Relaxed point defects in VNiPt2 (I4/mmm)

Each is one defect in a periodic cell, named by the atoms that it adds and removes. Nearby atoms may have rearranged, and its site needn't be the most stable one. Unless it was free, the lattice is the bulk crystal's, which may come from another functional.

One Pt vacancy (Ni16Pt31V16), relaxed in r2SCAN:
63
Lattice="-7.612 -0.0016 7.4531 0.0016 7.612 7.4531 -15.2208 15.2208 14.9063" pbc="T T T"
Pt -1.852 0.051 1.863
V -1.857 1.901 3.678
Pt -5.699 0.012 5.593
Pt -3.773 1.902 5.556
Pt -5.698 3.792 5.593
Pt -1.889 3.815 5.587
Pt -3.805 5.708 5.59
Ni -5.737 1.905 7.476
V -7.609 3.759 7.502
Ni -5.703 5.699 7.46
Ni -1.906 5.717 7.46
V -7.609 7.605 7.454
Pt -9.462 3.752 9.316
Pt -5.759 3.754 9.316
Pt -7.611 5.69 9.33
Pt -3.805 5.708 9.316
Pt -9.514 7.61 9.316
Pt -5.707 7.61 9.316
Pt -7.61 9.513 9.316
Ni -11.409 3.809 11.172
V -9.511 5.708 11.179
V -5.712 5.709 11.18
Ni -7.61 7.62 11.182
V -9.518 9.515 11.179
V -5.701 9.512 11.179
Ni -7.61 11.407 11.182
Pt -9.523 7.623 13.046
Pt -11.449 9.513 13.009
Pt -9.522 11.403 13.046
Pt -11.415 13.319 13.043
Pt -7.61 9.513 13.072
Pt -7.609 13.286 13.077
V -11.418 7.614 14.906
Ni -13.328 9.511 14.904
Ni -9.484 9.51 14.929
V -11.417 11.413 14.907
Ni -13.313 13.326 14.914
Ni -9.517 13.311 14.914
V -15.223 15.266 14.955
Pt -11.399 9.513 16.756
Pt -17.125 11.415 16.77
Pt -13.318 11.415 16.77
Pt -15.221 13.335 16.783
Pt -11.415 13.319 16.77
Pt -13.37 15.273 16.77
V -17.12 13.316 18.633
V -13.32 13.317 18.632
Ni -19.018 15.216 18.626
Ni -15.224 15.25 18.61
Ni -11.423 15.216 18.625
V -13.363 17.126 18.584
Ni -15.217 18.998 18.61
Pt -17.111 15.211 20.493
Pt -13.331 15.212 20.493
Pt -15.22 17.124 20.467
Pt -13.33 19.037 20.493
Pt -15.22 20.963 20.53
V -19.025 15.222 22.361
Ni -17.114 17.124 22.357
V -19.025 19.022 22.359
V -15.222 19.032 22.36
Pt -19.043 17.122 24.209
Ni -19.035 19.03 26.079
